Computed properties of Ti3Ag3Au (Cmcm)

Ti3Ag3Au was modelled from Ti3Au4 (I4/mmm; itself a constructed crystal) by replacing 75% of the Au by Ag in an ordered pattern.

The DFT code relaxed the cell in PBEsol, with the DFT code's soft PAW datasets, plane waves to 420 eV, Gaussian smearing of 0.1 eV. A copy was also relaxed with the machine-learned potential MACE-MPA-0 and r2SCAN.

Computing times, on virtual CPUs of a shared AMD EPYC server
Method | k-points | One run
PBEsol | 7×7×7 | 1.9 min on 2 CPUs
r2SCAN | 7×7×7 | 68 s on 6 CPUs
MACE-MPA-0 | n/a | under 1 s on 1 CPU
PBEsol+DMFT (w2dynamics) | 8×8×8 | not given
One run is the wall time to compute the 14-atom cell from scratch, at fixed geometry with those k-points, plus any analysis of its bands, orbitals and charges, which differs between methods. DMFT's k-points and times are for primitive cells, which can have fewer atoms, and one run covers its bands and all the iterations of its loop.

The spins were started parallel, and another order may lie lower.

The crystal is orthorhombic (Cmcm). Its primitive cell in extended XYZ format, in Å:
14
Lattice="-3.3115 3.3115 0 -3.3115 -3.3115 0 1.6557 1.6557 10.4784" pbc="T T T"
Ti -1.656 -1.656 10.477
Ti -3.312 0 0.002
Ti 0 0 6.011
Ti -3.312 0 6.05
Ti -1.656 1.656 4.468
Ti -1.656 -1.656 4.428
Ag 0 0 2.975
Ag -3.312 0 2.98
Ag -1.656 1.656 7.504
Ag -1.656 -1.656 7.499
Ag 0 0 8.979
Ag -1.656 1.656 1.499
Au -3.312 0 9.088
Au -1.656 -1.656 1.39

Formation energy (eV/atom): PBEsol gives −0.159, MACE-MPA-0 gives −0.105
Spin moment per atom (μB): PBEsol gives 0.05, r2SCAN gives 0.10
Volume per atom (Å³): PBEsol gives 16.42, MACE-MPA-0 gives 17.31
Bulk modulus (GPa): MACE-MPA-0 gives 117

It has no band gap in PBEsol, and the states at the Fermi level are mainly Ti d. The hybrid HSE06 in a DFT program has no result, as its electronic state failed the program's own checks. The force field EAM has no result, as it relaxes the crystal to another structure. Dynamical mean-field theory (PBEsol+DMFT in w2dynamics; U = 3.7 eV and J = 0.57 eV on Ti d) describes the paramagnet at 600 K. Such results depend on U and J. The paramagnet is a Fermi liquid. It has a mass enhancement of 1.4 and no large unscreened d moment.

At 0 K, MACE-MPA-0 finds no imaginary vibration in a supercell of 56 atoms. Its PBEsol energy of mixing from Ti3Au4 and Ti3Ag4 in the I4/mmm structure is −9 meV/atom.